Computed properties of LaAu5 (F-43m)

LaAu5 was built from SrAu5 (F-43m; itself a constructed crystal) by replacing Sr by La.

Method
The geometry is from r2SCAN (our DFT code, 500 eV cutoff) under symmetry constraints. Values from the hybrid HSE06 (our DFT code) follow a separate relaxation.

Computing times, on virtual CPUs of a shared AMD EPYC server
Method | k-points | One run
r2SCAN (our DFT code) | 8×8×8 | 38 s on 1 CPU
r2SCAN+rVV10 (VASP) | 8×8×8 | not given
HSE06 (our DFT code) | 7×7×7 | 42 s on 6 CPUs
HSE12s (our DFT code) | 7×7×7 | 49 s on 6 CPUs
One run is the wall time to compute the 6-atom cell from scratch, at fixed geometry with those k-points, plus any analysis of its bands, orbitals and charges, which differs between methods.

The plasma energy is the unscreened one, from the bands' slopes on the Fermi surface, which was sampled on a fine grid of its own, and not on the k-mesh. It is not the plasmon's energy, which is shifted by transitions between bands. Among metals that have been measured, Drude fits to optical data mostly come within 10% of such values for simple and noble metals. They are up to about 40% lower for transition metals and their compounds, and lower still for strongly correlated ones. Spin-orbit coupling can matter with Au: in tests on metals with 5d elements, it lowered the plasma energy by 5% typically and 17% at most. The resistivity is only the part that phonons cause in a perfect, ordered crystal, by the Boltzmann equation with harmonic phonons and no thermal expansion. In tests, half of 74 compounds measured 1.1 to 2 times r2SCAN's value, or 1.2 to 2.1 times PBEsol's, in part from their defects. A quarter measured more, carbides often several times as much, and a few about a third less than was computed. Spin-orbit coupling is left out, and can matter with Au: in tests with Ta, W, Re, Ir and Pt, leaving it out put the resistivity 4 to 36% low. With a mean free path under about 3 nm a real metal's resistivity begins to saturate. That is left out, and may be why PBEsol puts titanium's and vanadium's about 25% high. Vanadium's is 60% high in r2SCAN, which makes its coupling too strong. HSE06 tends to make a metal's bands too wide and its moments too large, so a GGA is often nearer to measurement.

Structure
The crystal is cubic, F-43m (No. 216), with a = 7.881 Å. Its sites are La 4a (0, 0, 0); Au 4c (1/4, 1/4, 1/4), 16e (0.124, 0.124, 0.624).

Stability
At 0 K, r2SCAN finds no imaginary vibration in a supercell of 48 atoms.

Properties
Formation energy (eV/atom): r2SCAN gives −0.535, HSE06 gives −0.514
Volume per atom (Å³): r2SCAN gives 20.39, HSE06 gives 20.39
Resistivity from phonons at 300 K (mean over directions), in μΩ cm: r2SCAN gives 72.9
Drude plasma energy (mean over directions), in eV: r2SCAN gives 3.51

It has no band gap in r2SCAN, and the states at the Fermi level are mainly La d, Au s and Au d. It has none in HSE06 or HSE12s either. PBEsol in our DFT code disagrees on the resistivity from phonons at 300 K (mean over directions), giving 46.7 μΩ cm.